Relaxed point defects in Ca3Cu2Sn2P4 (P-3m1)

Each is one defect in a periodic cell, named by the atoms that it adds and removes. Nearby atoms may have rearranged, and its site needn't be the most stable one. Unless it was free, the lattice is the bulk crystal's, which may come from another functional.

P in place of one Cu atom (Ca21Cu13P29Sn14, charge +2), loosely relaxed in r2SCAN+rVV10:
77
Lattice="-7.9631 6.8963 0 -9.9539 -3.4481 0 -1.9908 3.4481 17.3056" pbc="T T T"
P -9.945 -1.166 1.857
Cu -5.952 -1.146 2.001
P -5.938 1.129 1.969
P -2.105 1.12 2.011
P -13.954 1.202 1.977
P -9.897 1.173 2.031
Cu -15.979 2.334 2.003
Cu -11.896 2.267 1.999
Cu -7.911 2.289 2.002
Cu -3.977 2.357 2.001
P -15.903 4.623 2.03
P -11.951 4.573 1.99
P -8.01 4.576 1.987
Cu -9.967 5.779 2.007
Ca -11.912 -0.015 4.039
Ca -13.903 3.439 4.038
Ca -5.963 3.471 4.012
Ca -7.983 6.963 4.039
Ca -7.975 -0.003 4.061
Ca -4.016 0.012 4.063
Ca -9.939 3.495 4.053
P -9.948 -1.121 5.837
P -15.934 2.336 5.767
P -11.934 2.314 5.788
P -7.958 2.328 5.792
P -3.98 2.327 5.791
P -13.935 5.76 5.806
P -9.953 5.784 5.798
Sn -13.958 1.185 7.191
Sn -9.963 1.191 7.214
Sn -5.982 1.19 7.203
Sn -2.016 1.196 7.215
Sn -15.943 4.621 7.216
Sn -11.957 4.628 7.207
Sn -7.971 4.64 7.203
Sn -11.928 2.265 10.142
Sn -7.94 2.264 10.143
Sn -3.963 2.269 10.144
Sn -17.898 5.711 10.146
Sn -13.919 5.715 10.14
Sn -9.932 5.713 10.143
Sn -5.953 5.715 10.142
P -9.95 1.126 11.517
P -5.969 1.124 11.531
P -15.925 4.577 11.528
P -11.946 4.576 11.52
P -7.96 4.574 11.525
P -3.979 4.578 11.531
P -9.952 8.022 11.527
Ca -11.943 -0.014 13.311
Ca -13.941 3.442 13.312
Ca -9.953 3.433 13.307
Ca -5.977 3.439 13.318
Ca -15.933 6.883 13.324
Ca -11.941 6.882 13.321
Ca -7.963 6.884 13.325
Cu -9.963 1.134 15.281
P -11.94 2.294 15.263
P -7.962 2.291 15.31
P -3.978 2.299 15.306
Cu -15.932 4.59 15.283
Cu -11.945 4.583 15.278
Cu -7.974 4.588 15.275
Cu -3.994 4.59 15.265
P -17.914 5.743 15.328
P -13.925 5.74 15.318
P -9.948 5.743 15.311
P -5.971 5.749 15.31
Cu -13.94 8.036 15.265
Cu -9.959 8.038 15.281
Ca -11.965 0.026 17.207
Ca -13.913 3.422 17.211
Ca -9.961 3.435 17.203
Ca -6.001 3.442 17.209
Ca -15.902 6.875 17.224
Ca -11.935 6.921 17.217
Ca -7.959 6.903 17.249

P in place of one Cu atom (Ca21Cu13P29Sn14, charge +1, atomic moments summing to 0.6 μB), relaxed in r2SCAN+rVV10:
77
Lattice="-7.9631 6.8963 0 -9.9539 -3.4481 0 -1.9908 3.4481 17.3056" pbc="T T T"
P -9.926 -1.161 1.954
Cu -5.936 -1.135 1.996
P -5.969 1.14 1.979
P -2.141 1.102 1.981
P -13.953 1.173 1.971
P -9.928 1.27 1.987
Cu -15.946 2.309 1.986
Cu -11.941 2.289 1.989
Cu -7.932 2.314 1.989
Cu -4.015 2.341 1.997
P -15.822 4.578 1.98
P -11.942 4.577 1.982
P -7.992 4.603 1.971
Cu -9.975 5.757 1.994
Ca -11.893 -0.017 3.983
Ca -8 -0.008 4.012
Ca -4.022 0.009 4.031
Ca -13.904 3.438 4.009
Ca -9.937 3.499 4.02
Ca -5.972 3.476 3.984
Ca -7.971 6.973 3.989
P -9.953 -1.123 5.843
P -15.937 2.336 5.755
P -11.927 2.307 5.768
P -7.953 2.316 5.77
P -3.971 2.336 5.766
P -13.948 5.764 5.785
P -9.95 5.796 5.776
Sn -13.954 1.199 7.156
Sn -9.96 1.212 7.198
Sn -5.978 1.189 7.169
Sn -2.03 1.183 7.212
Sn -15.929 4.61 7.205
Sn -11.958 4.627 7.16
Sn -7.977 4.632 7.155
Sn -11.929 2.261 10.147
Sn -17.9 5.709 10.146
Sn -13.916 5.714 10.149
Sn -9.933 5.713 10.144
Sn -7.936 2.264 10.152
Sn -3.963 2.267 10.151
Sn -5.952 5.709 10.152
P -9.949 1.124 11.54
P -5.968 1.123 11.55
P -15.927 4.573 11.543
P -11.942 4.572 11.538
P -7.963 4.574 11.546
P -3.98 4.575 11.547
P -9.952 8.018 11.545
Ca -11.944 -0.016 13.334
Ca -13.939 3.439 13.337
Ca -9.952 3.433 13.334
Ca -5.974 3.439 13.34
Ca -15.928 6.879 13.345
Ca -11.94 6.879 13.343
Ca -7.962 6.882 13.347
Cu -9.962 1.134 15.295
P -11.94 2.292 15.278
P -7.962 2.291 15.313
P -3.976 2.298 15.311
Cu -15.927 4.586 15.302
Cu -11.944 4.582 15.295
Cu -7.973 4.588 15.295
Cu -3.992 4.588 15.286
P -17.912 5.742 15.326
P -13.924 5.736 15.321
P -9.948 5.742 15.317
P -5.968 5.748 15.319
Cu -13.939 8.033 15.277
Cu -9.958 8.039 15.296
Ca -9.982 3.424 17.242
Ca -6.004 3.44 17.226
Ca -15.899 6.878 17.243
Ca -11.936 6.927 17.238
Ca -11.957 0.045 17.253
Ca -13.896 3.412 17.264
Ca -7.963 6.903 17.265
